Relaxed surfaces of LiTe8Ni16Si24 (P-3m1)

Miller indices refer to the conventional cell with roughly a = 7.6 Å, c = 15.4 Å. A slab's termination, or an adsorbate's site, needn't be the most stable one. Unless it was free, the lattice is the bulk crystal's, which may come from another functional.

A (0001) slab with H2O added as an adsorbate (H2LiNi16OSi24Te8), relaxed in RPBE with the first 28 atoms held:
52
Lattice="7.7774 0 0 -3.8887 6.7354 0 0 0 28.4522" pbc="T T F"
Te 1.947 1.124 5.915
Te 5.831 1.124 5.915
Te 0 4.49 5.93
Te 3.889 4.487 5.915
Ni 0 0 7.251
Ni 3.889 0.004 7.267
Ni 1.948 3.366 7.267
Ni 5.829 3.366 7.267
Si 0 2.241 8.03
Si -1.948 5.615 8.03
Si 1.948 5.615 8.03
Si 3.889 2.245 8.055
Si 0 0 9.568
Si 3.889 0.008 9.581
Si 1.951 3.364 9.581
Si 5.827 3.364 9.581
Ni 0 2.242 10.389
Ni 3.889 2.245 10.439
Ni -1.947 5.615 10.389
Ni 1.947 5.615 10.389
Si 0 4.49 11.14
Si 1.94 1.12 11.169
Si 5.837 1.12 11.169
Si 3.889 4.495 11.169
Si 0 2.241 12.76
Si 3.889 2.245 12.789
Si -1.948 5.615 12.76
Si 1.948 5.615 12.76
Ni 1.941 1.12 13.536
Ni 5.836 1.121 13.539
Ni 0.001 4.49 13.482
Ni 3.889 4.495 13.536
Si 0 0 14.378
Si -1.939 3.371 14.356
Si 1.941 3.37 14.355
Si -0.001 6.729 14.356
Si 0.002 4.489 15.834
Si 1.942 1.115 15.903
Si 5.836 1.121 15.906
Si 3.894 4.496 15.903
Ni 3.887 -0.001 16.683
Ni 7.776 0 16.712
Ni -1.944 3.369 16.683
Ni 1.957 3.361 16.678
Te 3.899 2.24 18.036
Te 0.011 2.295 18.073
Te -1.912 5.594 18.1
Te 1.906 5.58 18.075
Li 3.887 6.73 19.66
H 5.958 0.243 21.289
O 6.875 0.568 21.348
H 6.785 1.536 21.278
